Relaxed structures from a DFT study of the etch step *PtBr + *Br → PtBr2(g) (the Pt is an adatom, and takes Br from the terrace) on Pt(111) with 3.7 Br per nm² on its terrace

They can include metastable forms and reference structures, such as a clean host or a free molecule. Learned potentials proposed many of the starting structures, and made any amorphous part.

A slab (Br5Pt65), relaxed in r2SCAN+rVV10 with the first 32 atoms held:
70
Lattice="11.1024 0 0 -5.5512 9.615 0 0 0 25" pbc="T T F"
Pt 0 1.603 6
Pt 2.776 1.603 6
Pt 5.551 1.603 6
Pt 8.327 1.603 6
Pt -1.388 4.006 6
Pt 1.388 4.006 6
Pt 4.163 4.006 6
Pt 6.939 4.006 6
Pt -2.776 6.41 6
Pt 0 6.41 6
Pt 2.776 6.41 6
Pt 5.551 6.41 6
Pt -4.163 8.814 6
Pt -1.388 8.814 6
Pt 1.388 8.814 6
Pt 4.163 8.814 6
Pt 1.388 0.801 8.266
Pt 4.163 0.801 8.266
Pt 6.939 0.801 8.266
Pt 9.715 0.801 8.266
Pt 0 3.205 8.266
Pt 2.776 3.205 8.266
Pt 5.551 3.205 8.266
Pt 8.327 3.205 8.266
Pt -1.388 5.609 8.266
Pt 1.388 5.609 8.266
Pt 4.163 5.609 8.266
Pt 6.939 5.609 8.266
Pt -2.776 8.012 8.266
Pt 0 8.012 8.266
Pt 2.776 8.012 8.266
Pt 5.551 8.012 8.266
Pt 8.34 0.001 10.496
Pt 1.397 2.374 10.535
Pt 4.169 2.402 10.475
Pt -0.008 4.794 10.501
Pt 2.764 4.813 10.489
Pt 5.578 4.788 10.486
Pt 8.333 4.775 10.533
Pt -1.355 7.21 10.533
Pt 4.155 7.189 10.482
Pt -5.542 9.608 10.49
Pt -2.758 9.587 10.494
Pt 0.034 9.591 10.497
Pt -1.375 2.395 10.639
Pt 6.952 2.39 10.56
Pt -4.131 7.2 10.574
Pt 1.397 7.197 10.615
Pt 2.737 1.599 12.737
Pt 5.649 1.599 12.729
Pt 4.169 3.894 12.684
Pt 5.63 6.4 12.735
Pt 4.209 8.71 12.719
Pt 1.43 3.991 12.781
Pt -2.77 6.385 12.809
Pt 0.145 6.376 12.846
Pt -1.326 8.699 12.762
Pt -4.136 8.775 12.821
Pt 8.412 1.547 12.89
Pt 0.012 1.563 12.891
Pt -1.329 3.912 12.854
Pt 6.989 3.984 12.888
Pt 2.85 6.336 12.91
Pt 1.491 8.721 12.857
Br 4.202 0.776 14.729
Pt 4.437 5.382 14.737
Br -1.242 5.578 14.838
Br 0.569 0.237 14.997
Br 7.796 0.294 15.006
Br 6.437 4.173 15.448

A slab (Br5Pt65), relaxed in r2SCAN+rVV10 with the first 32 atoms held:
70
Lattice="11.1024 0 0 -5.5512 9.615 0 0 0 25" pbc="T T F"
Pt 0 1.603 6
Pt 2.776 1.603 6
Pt 5.551 1.603 6
Pt 8.327 1.603 6
Pt -1.388 4.006 6
Pt 1.388 4.006 6
Pt 4.163 4.006 6
Pt 6.939 4.006 6
Pt -2.776 6.41 6
Pt 0 6.41 6
Pt 2.776 6.41 6
Pt 5.551 6.41 6
Pt -4.163 8.814 6
Pt -1.388 8.814 6
Pt 1.388 8.814 6
Pt 4.163 8.814 6
Pt 1.388 0.801 8.266
Pt 4.163 0.801 8.266
Pt 6.939 0.801 8.266
Pt 9.715 0.801 8.266
Pt 0 3.205 8.266
Pt 2.776 3.205 8.266
Pt 5.551 3.205 8.266
Pt 8.327 3.205 8.266
Pt -1.388 5.609 8.266
Pt 1.388 5.609 8.266
Pt 4.163 5.609 8.266
Pt 6.939 5.609 8.266
Pt -2.776 8.012 8.266
Pt 0 8.012 8.266
Pt 2.776 8.012 8.266
Pt 5.551 8.012 8.266
Pt 5.541 0.018 10.52
Pt 8.306 0 10.502
Pt 1.378 2.408 10.484
Pt 4.146 2.375 10.545
Pt -0.027 4.795 10.496
Pt 2.781 4.819 10.49
Pt 5.551 4.796 10.498
Pt 8.318 4.774 10.533
Pt -1.42 7.182 10.531
Pt 1.383 7.206 10.489
Pt 6.903 7.214 10.529
Pt -2.804 9.597 10.479
Pt 5.509 9.593 10.499
Pt 6.934 2.401 10.62
Pt 9.704 2.392 10.557
Pt 4.143 7.201 10.612
Pt -0.102 1.597 12.737
Pt 1.37 3.898 12.69
Pt -0.101 6.446 12.746
Pt 2.816 1.591 12.757
Pt 6.871 3.913 12.824
Pt 4.1 4.005 12.774
Pt -2.776 6.415 12.796
Pt 5.391 6.391 12.835
Pt -4.224 8.712 12.756
Pt 1.292 8.743 12.765
Pt -1.435 8.814 12.764
Pt 5.5 1.551 12.936
Pt 8.216 1.552 12.879
Pt -1.442 3.993 12.88
Pt 2.674 6.359 12.903
Pt 4.038 8.73 12.856
Br 1.413 0.744 14.742
Pt 1.092 5.393 14.731
Br 6.795 5.586 14.798
Br 8.852 0.282 14.986
Br 5.303 1.678 15.341
Br -0.903 4.169 15.431

A slab (Br5Pt65), relaxed in r2SCAN+rVV10 with the first 32 atoms held:
70
Lattice="11.1024 0 0 -5.5512 9.615 0 0 0 25" pbc="T T F"
Pt 0 1.603 6
Pt 2.776 1.603 6
Pt 5.551 1.603 6
Pt 8.327 1.603 6
Pt -1.388 4.006 6
Pt 1.388 4.006 6
Pt 4.163 4.006 6
Pt 6.939 4.006 6
Pt -2.776 6.41 6
Pt 0 6.41 6
Pt 2.776 6.41 6
Pt 5.551 6.41 6
Pt -4.163 8.814 6
Pt -1.388 8.814 6
Pt 1.388 8.814 6
Pt 4.163 8.814 6
Pt 1.388 0.801 8.266
Pt 4.163 0.801 8.266
Pt 6.939 0.801 8.266
Pt 9.715 0.801 8.266
Pt 0 3.205 8.266
Pt 2.776 3.205 8.266
Pt 5.551 3.205 8.266
Pt 8.327 3.205 8.266
Pt -1.388 5.609 8.266
Pt 1.388 5.609 8.266
Pt 4.163 5.609 8.266
Pt 6.939 5.609 8.266
Pt -2.776 8.012 8.266
Pt 0 8.012 8.266
Pt 2.776 8.012 8.266
Pt 5.551 8.012 8.266
Pt 1.428 2.369 10.528
Pt 4.181 2.393 10.492
Pt 0.005 4.79 10.501
Pt 2.779 4.809 10.496
Pt 5.585 4.776 10.485
Pt 8.342 4.767 10.529
Pt -4.143 7.193 10.504
Pt -1.338 7.216 10.53
Pt 4.156 7.192 10.487
Pt -5.528 9.603 10.501
Pt -2.761 9.574 10.524
Pt 0.044 9.592 10.503
Pt 2.801 9.61 10.501
Pt -1.385 2.406 10.602
Pt 6.955 2.381 10.575
Pt 1.402 7.189 10.629
Pt 4.203 3.883 12.705
Pt -2.701 6.354 12.742
Pt 5.693 6.394 12.683
Pt 0.081 1.532 12.824
Pt 2.758 1.577 12.783
Pt 5.694 1.587 12.751
Pt 1.469 3.961 12.777
Pt -1.286 8.677 12.78
Pt 4.274 8.728 12.753
Pt 8.494 1.535 12.885
Pt -1.27 3.891 12.873
Pt 7.053 3.969 12.893
Pt 0.169 6.344 12.878
Pt 2.898 6.331 12.909
Pt 1.539 8.697 12.861
Pt -4.084 8.776 12.852
Br 4.256 0.768 14.73
Pt 4.53 5.416 14.719
Br -0.838 5.306 14.948
Br 7.906 0.263 14.993
Br -4.519 8.583 15.249
Br 6.549 4.219 15.41

A slab (Br5Pt65), relaxed in r2SCAN+rVV10 with the first 32 atoms held:
70
Lattice="11.1024 0 0 -5.5512 9.615 0 0 0 22.5" pbc="T T F"
Pt 0 1.603 6
Pt 2.776 1.603 6
Pt 5.551 1.603 6
Pt 8.327 1.603 6
Pt -1.388 4.006 6
Pt 1.388 4.006 6
Pt 4.163 4.006 6
Pt 6.939 4.006 6
Pt -2.776 6.41 6
Pt 0 6.41 6
Pt 2.776 6.41 6
Pt 5.551 6.41 6
Pt -4.163 8.814 6
Pt -1.388 8.814 6
Pt 1.388 8.814 6
Pt 4.163 8.814 6
Pt 1.388 0.801 8.266
Pt 4.163 0.801 8.266
Pt 6.939 0.801 8.266
Pt 9.715 0.801 8.266
Pt 0 3.205 8.266
Pt 2.776 3.205 8.266
Pt 5.551 3.205 8.266
Pt 8.327 3.205 8.266
Pt -1.388 5.609 8.266
Pt 1.388 5.609 8.266
Pt 4.163 5.609 8.266
Pt 6.939 5.609 8.266
Pt -2.776 8.012 8.266
Pt 0 8.012 8.266
Pt 2.776 8.012 8.266
Pt 5.551 8.012 8.266
Pt 5.54 0.017 10.519
Pt 8.305 -0.001 10.502
Pt 1.378 2.408 10.484
Pt 4.145 2.375 10.546
Pt -0.027 4.796 10.497
Pt 2.781 4.819 10.491
Pt 5.55 4.796 10.498
Pt 8.318 4.775 10.533
Pt -1.42 7.181 10.532
Pt 1.383 7.205 10.49
Pt 6.903 7.214 10.529
Pt -2.804 9.597 10.479
Pt 5.509 9.593 10.499
Pt 6.934 2.401 10.619
Pt 9.703 2.392 10.556
Pt 4.143 7.201 10.613
Pt -0.101 1.597 12.735
Pt 1.37 3.898 12.69
Pt -0.102 6.447 12.746
Pt 2.816 1.591 12.757
Pt 6.871 3.913 12.822
Pt 4.1 4.005 12.774
Pt -2.776 6.415 12.797
Pt 5.391 6.391 12.835
Pt -4.224 8.712 12.755
Pt 1.293 8.743 12.765
Pt -1.435 8.815 12.763
Pt 5.5 1.552 12.936
Pt 8.216 1.553 12.876
Pt -1.441 3.994 12.879
Pt 2.674 6.358 12.905
Pt 4.038 8.73 12.856
Br 1.421 0.739 14.743
Pt 1.092 5.394 14.73
Br 6.798 5.59 14.797
Br 8.856 0.286 14.984
Br 5.307 1.685 15.341
Br -0.902 4.167 15.43

A slab (Br3Pt64), relaxed in r2SCAN+rVV10 with the first 32 atoms held:
67
Lattice="11.1024 0 0 -5.5512 9.615 0 0 0 22.5" pbc="T T F"
Pt 0 1.603 6
Pt 2.776 1.603 6
Pt 5.551 1.603 6
Pt 8.327 1.603 6
Pt -1.388 4.006 6
Pt 1.388 4.006 6
Pt 4.163 4.006 6
Pt 6.939 4.006 6
Pt -2.776 6.41 6
Pt 0 6.41 6
Pt 2.776 6.41 6
Pt 5.551 6.41 6
Pt -4.163 8.814 6
Pt -1.388 8.814 6
Pt 1.388 8.814 6
Pt 4.163 8.814 6
Pt 1.388 0.801 8.266
Pt 4.163 0.801 8.266
Pt 6.939 0.801 8.266
Pt 9.715 0.801 8.266
Pt 0 3.205 8.266
Pt 2.776 3.205 8.266
Pt 5.551 3.205 8.266
Pt 8.327 3.205 8.266
Pt -1.388 5.609 8.266
Pt 1.388 5.609 8.266
Pt 4.163 5.609 8.266
Pt 6.939 5.609 8.266
Pt -2.776 8.012 8.266
Pt 0 8.012 8.266
Pt 2.776 8.012 8.266
Pt 5.551 8.012 8.266
Pt 0.007 -0.001 10.504
Pt 2.791 0.004 10.49
Pt 1.365 2.393 10.537
Pt 4.19 2.379 10.53
Pt 6.948 2.42 10.521
Pt 9.709 2.378 10.535
Pt -2.762 4.801 10.502
Pt 0.024 4.807 10.494
Pt 2.771 4.798 10.492
Pt 5.542 4.801 10.498
Pt -4.153 7.196 10.505
Pt -1.393 7.185 10.536
Pt 1.396 7.234 10.539
Pt 0.02 9.61 10.501
Pt 2.784 9.596 10.515
Pt 4.185 7.21 10.579
Pt 6.956 3.93 12.749
Pt -4.085 8.794 12.732
Pt 2.779 1.604 12.814
Pt 5.458 1.623 12.797
Pt 8.424 1.628 12.76
Pt -1.313 4.017 12.771
Pt 1.416 3.996 12.837
Pt 4.121 3.999 12.789
Pt 0.051 6.345 12.829
Pt 2.757 6.328 12.83
Pt -2.647 6.44 12.802
Pt 5.49 6.404 12.795
Pt 1.395 8.679 12.808
Pt -1.357 8.817 12.772
Pt 4.193 8.767 12.821
Pt 0.107 1.619 12.852
Br 6.898 0.776 14.735
Br 6.97 5.606 14.754
Br 10.642 0.262 14.949

A slab (Br3Pt64), relaxed in r2SCAN+rVV10 with the first 32 atoms held:
67
Lattice="11.1024 0 0 -5.5512 9.615 0 0 0 22.5" pbc="T T F"
Pt 0 1.603 6
Pt 2.776 1.603 6
Pt 5.551 1.603 6
Pt 8.327 1.603 6
Pt -1.388 4.006 6
Pt 1.388 4.006 6
Pt 4.163 4.006 6
Pt 6.939 4.006 6
Pt -2.776 6.41 6
Pt 0 6.41 6
Pt 2.776 6.41 6
Pt 5.551 6.41 6
Pt -4.163 8.814 6
Pt -1.388 8.814 6
Pt 1.388 8.814 6
Pt 4.163 8.814 6
Pt 1.388 0.801 8.266
Pt 4.163 0.801 8.266
Pt 6.939 0.801 8.266
Pt 9.715 0.801 8.266
Pt 0 3.205 8.266
Pt 2.776 3.205 8.266
Pt 5.551 3.205 8.266
Pt 8.327 3.205 8.266
Pt -1.388 5.609 8.266
Pt 1.388 5.609 8.266
Pt 4.163 5.609 8.266
Pt 6.939 5.609 8.266
Pt -2.776 8.012 8.266
Pt 0 8.012 8.266
Pt 2.776 8.012 8.266
Pt 5.551 8.012 8.266
Pt 0.006 0.006 10.493
Pt 2.769 0.006 10.493
Pt 5.547 0 10.5
Pt 8.331 0 10.499
Pt 1.388 2.437 10.531
Pt 4.182 2.378 10.533
Pt 6.939 2.422 10.538
Pt 9.696 2.379 10.532
Pt -2.776 4.813 10.501
Pt 0.01 4.813 10.497
Pt 2.765 4.813 10.498
Pt 5.551 4.813 10.502
Pt -4.164 7.222 10.498
Pt 1.387 7.245 10.532
Pt -1.386 7.185 10.57
Pt 4.161 7.185 10.572
Pt -1.36 4.015 12.746
Pt 4.134 4.015 12.746
Pt 0.036 1.572 12.829
Pt 2.739 1.573 12.829
Pt 5.436 1.633 12.816
Pt 8.441 1.633 12.814
Pt 1.387 3.903 12.805
Pt 6.939 3.928 12.762
Pt -0.067 6.442 12.814
Pt 2.841 6.442 12.816
Pt -2.746 6.472 12.805
Pt 5.52 6.473 12.806
Pt -4.164 8.844 12.802
Pt 1.388 8.765 12.762
Pt -1.431 8.865 12.79
Pt 4.205 8.865 12.79
Br 6.937 0.795 14.767
Br 1.386 5.604 14.784
Br 6.937 5.574 14.788

A slab (Br3Pt64), relaxed in r2SCAN+rVV10 with the first 32 atoms held:
67
Lattice="11.1024 0 0 -5.5512 9.615 0 0 0 22.5" pbc="T T F"
Pt 0 1.603 6
Pt 2.776 1.603 6
Pt 5.551 1.603 6
Pt 8.327 1.603 6
Pt -1.388 4.006 6
Pt 1.388 4.006 6
Pt 4.163 4.006 6
Pt 6.939 4.006 6
Pt -2.776 6.41 6
Pt 0 6.41 6
Pt 2.776 6.41 6
Pt 5.551 6.41 6
Pt -4.163 8.814 6
Pt -1.388 8.814 6
Pt 1.388 8.814 6
Pt 4.163 8.814 6
Pt 1.388 0.801 8.266
Pt 4.163 0.801 8.266
Pt 6.939 0.801 8.266
Pt 9.715 0.801 8.266
Pt 0 3.205 8.266
Pt 2.776 3.205 8.266
Pt 5.551 3.205 8.266
Pt 8.327 3.205 8.266
Pt -1.388 5.609 8.266
Pt 1.388 5.609 8.266
Pt 4.163 5.609 8.266
Pt 6.939 5.609 8.266
Pt -2.776 8.012 8.266
Pt 0 8.012 8.266
Pt 2.776 8.012 8.266
Pt 5.551 8.012 8.266
Pt 2.763 0.03 10.532
Pt 1.385 2.401 10.5
Pt 4.178 2.395 10.538
Pt 6.943 2.401 10.502
Pt -2.767 4.814 10.498
Pt 0.028 4.791 10.532
Pt 2.777 4.812 10.5
Pt 5.519 4.804 10.532
Pt -4.135 7.195 10.531
Pt -1.389 7.2 10.498
Pt 4.171 7.214 10.493
Pt 0.004 9.613 10.502
Pt 2.784 9.61 10.497
Pt 5.552 9.607 10.492
Pt 9.692 2.419 10.57
Pt 1.363 7.224 10.571
Pt 6.959 4.028 12.746
Pt -1.397 8.786 12.746
Pt 0.021 1.542 12.79
Pt 2.742 1.49 12.815
Pt 5.481 1.643 12.764
Pt 8.395 1.599 12.804
Pt -1.395 3.934 12.814
Pt 1.344 4.032 12.763
Pt 4.245 4.092 12.815
Pt 2.84 6.423 12.79
Pt -2.868 6.463 12.806
Pt 0.06 6.453 12.815
Pt 5.542 6.458 12.83
Pt -4.21 8.799 12.829
Pt 1.425 8.758 12.806
Pt 4.188 8.8 12.802
Br 6.91 0.819 14.788
Br 2.768 3.212 14.767
Br -1.396 5.615 14.784

A slab (Br5Pt65), relaxed in r2SCAN+rVV10 with the first 32 atoms held:
70
Lattice="11.1024 0 0 -5.5512 9.615 0 0 0 22.5" pbc="T T F"
Pt 0 1.603 6
Pt 2.776 1.603 6
Pt 5.551 1.603 6
Pt 8.327 1.603 6
Pt -1.388 4.006 6
Pt 1.388 4.006 6
Pt 4.163 4.006 6
Pt 6.939 4.006 6
Pt -2.776 6.41 6
Pt 0 6.41 6
Pt 2.776 6.41 6
Pt 5.551 6.41 6
Pt -4.163 8.814 6
Pt -1.388 8.814 6
Pt 1.388 8.814 6
Pt 4.163 8.814 6
Pt 1.388 0.801 8.266
Pt 4.163 0.801 8.266
Pt 6.939 0.801 8.266
Pt 9.715 0.801 8.266
Pt 0 3.205 8.266
Pt 2.776 3.205 8.266
Pt 5.551 3.205 8.266
Pt 8.327 3.205 8.266
Pt -1.388 5.609 8.266
Pt 1.388 5.609 8.266
Pt 4.163 5.609 8.266
Pt 6.939 5.609 8.266
Pt -2.776 8.012 8.266
Pt 0 8.012 8.266
Pt 2.776 8.012 8.266
Pt 5.551 8.012 8.266
Pt 0.01 0.011 10.481
Pt 2.784 0.005 10.516
Pt 5.579 0.002 10.537
Pt 4.178 2.428 10.538
Pt 6.92 2.394 10.535
Pt 9.707 2.409 10.493
Pt -0.026 4.793 10.525
Pt 2.777 4.791 10.49
Pt 8.327 4.798 10.493
Pt -4.151 7.216 10.481
Pt 1.374 7.222 10.49
Pt 4.166 7.213 10.475
Pt 8.341 0.012 10.608
Pt 1.426 2.408 10.552
Pt 5.567 4.815 10.608
Pt -1.365 7.243 10.552
Pt 2.878 6.47 12.637
Pt -4.084 8.861 12.747
Pt -0.023 1.618 12.756
Pt 5.606 1.635 12.786
Pt 8.342 1.562 12.831
Pt 2.701 1.667 12.816
Pt 1.374 3.998 12.835
Pt 6.909 4.042 12.831
Pt -1.316 4.05 12.8
Pt -2.776 6.385 12.755
Pt -0.016 6.404 12.835
Pt 5.596 6.385 12.798
Pt -1.371 8.719 12.815
Pt 4.164 8.867 12.798
Pt 4.119 4.024 12.914
Pt 1.38 8.767 12.913
Pt 1.616 5.742 14.728
Br 4.088 0.758 14.781
Br 8.342 3.217 14.832
Br 5.587 8.034 14.807
Br 3.647 4.454 15.422
Br 1.516 8.145 15.422

A slab (Br5Pt65), relaxed in r2SCAN+rVV10 with the first 32 atoms held:
70
Lattice="11.1024 0 0 -5.5512 9.615 0 0 0 22.5" pbc="T T F"
Pt 0 1.603 6
Pt 2.776 1.603 6
Pt 5.551 1.603 6
Pt 8.327 1.603 6
Pt -1.388 4.006 6
Pt 1.388 4.006 6
Pt 4.163 4.006 6
Pt 6.939 4.006 6
Pt -2.776 6.41 6
Pt 0 6.41 6
Pt 2.776 6.41 6
Pt 5.551 6.41 6
Pt -4.163 8.814 6
Pt -1.388 8.814 6
Pt 1.388 8.814 6
Pt 4.163 8.814 6
Pt 1.388 0.801 8.266
Pt 4.163 0.801 8.266
Pt 6.939 0.801 8.266
Pt 9.715 0.801 8.266
Pt 0 3.205 8.266
Pt 2.776 3.205 8.266
Pt 5.551 3.205 8.266
Pt 8.327 3.205 8.266
Pt -1.388 5.609 8.266
Pt 1.388 5.609 8.266
Pt 4.163 5.609 8.266
Pt 6.939 5.609 8.266
Pt -2.776 8.012 8.266
Pt 0 8.012 8.266
Pt 2.776 8.012 8.266
Pt 5.551 8.012 8.266
Pt 1.374 2.408 10.537
Pt 4.163 2.385 10.463
Pt 6.953 2.408 10.538
Pt 0.001 4.776 10.542
Pt 2.752 4.81 10.487
Pt 5.575 4.809 10.487
Pt 8.326 4.777 10.542
Pt -1.388 7.166 10.492
Pt 4.163 7.195 10.486
Pt -5.547 9.613 10.498
Pt -2.785 9.585 10.479
Pt 0.01 9.584 10.479
Pt 2.772 9.613 10.498
Pt -4.152 7.21 10.599
Pt 1.377 7.21 10.599
Pt 9.714 2.384 10.662
Pt 4.164 3.844 12.646
Pt 2.808 1.515 12.737
Pt 5.519 1.514 12.737
Pt 4.164 8.742 12.729
Pt -1.388 8.769 12.742
Pt -2.841 6.413 12.806
Pt 0.066 6.414 12.805
Pt 2.784 6.381 12.819
Pt 5.542 6.38 12.819
Pt -0.014 1.562 12.879
Pt 8.341 1.562 12.879
Pt -1.388 3.917 12.863
Pt 1.434 3.953 12.882
Pt 6.894 3.952 12.882
Pt -4.177 8.751 12.856
Pt 1.402 8.753 12.857
Pt 4.163 5.304 14.727
Br -1.389 5.644 14.792
Br 0.845 0.429 14.977
Br 7.489 0.428 14.979
Br 2.029 4.194 15.399
Br 6.294 4.189 15.398

A slab (Br5Pt65), relaxed in r2SCAN+rVV10 with the first 32 atoms held:
70
Lattice="11.1024 0 0 -5.5512 9.615 0 0 0 22.5" pbc="T T F"
Pt 0 1.603 6
Pt 2.776 1.603 6
Pt 5.551 1.603 6
Pt 8.327 1.603 6
Pt -1.388 4.006 6
Pt 1.388 4.006 6
Pt 4.163 4.006 6
Pt 6.939 4.006 6
Pt -2.776 6.41 6
Pt 0 6.41 6
Pt 2.776 6.41 6
Pt 5.551 6.41 6
Pt -4.163 8.814 6
Pt -1.388 8.814 6
Pt 1.388 8.814 6
Pt 4.163 8.814 6
Pt 1.388 0.801 8.266
Pt 4.163 0.801 8.266
Pt 6.939 0.801 8.266
Pt 9.715 0.801 8.266
Pt 0 3.205 8.266
Pt 2.776 3.205 8.266
Pt 5.551 3.205 8.266
Pt 8.327 3.205 8.266
Pt -1.388 5.609 8.266
Pt 1.388 5.609 8.266
Pt 4.163 5.609 8.266
Pt 6.939 5.609 8.266
Pt -2.776 8.012 8.266
Pt 0 8.012 8.266
Pt 2.776 8.012 8.266
Pt 5.551 8.012 8.266
Pt 0.018 0.011 10.481
Pt 2.787 -0.001 10.525
Pt 5.583 0.011 10.534
Pt 4.194 2.414 10.548
Pt 9.712 2.399 10.489
Pt -2.767 4.796 10.498
Pt 0.011 4.799 10.491
Pt 2.788 4.784 10.492
Pt -4.128 7.21 10.493
Pt 1.371 7.228 10.487
Pt 4.178 7.216 10.466
Pt 1.435 2.4 10.555
Pt 6.925 2.417 10.596
Pt 5.561 4.816 10.563
Pt -1.385 7.22 10.594
Pt 2.792 9.604 10.57
Pt 2.902 6.473 12.624
Pt 5.614 6.354 12.735
Pt -4.069 8.862 12.748
Pt -0.01 1.621 12.784
Pt 5.662 1.626 12.846
Pt 2.723 1.667 12.818
Pt -1.308 3.977 12.78
Pt 1.385 3.986 12.826
Pt -2.693 6.368 12.839
Pt 0.033 6.375 12.813
Pt -1.327 8.726 12.814
Pt 4.15 8.906 12.779
Pt 8.393 1.631 12.853
Pt 7.024 3.945 12.879
Pt 4.167 4.011 12.893
Pt 1.426 8.794 12.905
Pt 1.655 5.732 14.72
Br 4.139 0.772 14.777
Br 5.575 8.101 14.755
Br 7.819 5.1 14.996
Br 3.695 4.46 15.397
Br 1.538 8.132 15.412
